Relaxed structures from a DFT study of gaseous SiCl(OEt); name: chloro(ethoxo)silicon

They can include metastable forms and fragments. An ion may have rearranged or come apart. Learned potentials proposed many of the starting structures.

The neutral form of SiCl(OEt) (2 C, 1 Cl, 5 H, 1 O and 1 Si atoms, singlet), relaxed in ωB97X-D3(BJ):
10
pbc="F F F"
Si -1.422 1.476 1.467
Cl -2.549 1.209 -0.302
C 0.969 -0.073 -0.704
C 0.042 -0.654 0.346
O -0.278 0.332 1.332
H 0.472 0.734 -1.247
H 1.253 -0.847 -1.421
H 1.875 0.32 -0.239
H 0.519 -1.48 0.878
H -0.881 -1.018 -0.11

The cation of SiCl(OEt) (2 C, 1 Cl, 5 H, 1 O and 1 Si atoms, charge +1, doublet), relaxed in ωB97X-D3(BJ):
10
pbc="F F F"
Si 0.246 1.934 0.835
Cl 0.368 3.893 0.656
C -0.039 -1.226 0.42
C -0.124 -0.346 -0.802
O 0.026 1.077 -0.45
H -0.154 -2.269 0.119
H -0.839 -0.997 1.131
H 0.934 -1.129 0.911
H -1.091 -0.403 -1.301
H 0.673 -0.534 -1.52

The anion of SiCl(OEt) (2 C, 1 Cl, 5 H, 1 O and 1 Si atoms, charge -1, doublet), relaxed in ωB97X-D3(BJ):
10
pbc="F F F"
Si -1.728 0.932 1.827
Cl -3.158 1.195 0.079
C 1.346 -0.331 -0.463
C -0.12 -0.249 -0.06
O -0.285 0.739 0.922
H 1.684 0.633 -0.852
H 1.495 -1.093 -1.238
H 1.965 -0.585 0.402
H -0.46 -1.226 0.32
H -0.739 -0.016 -0.936
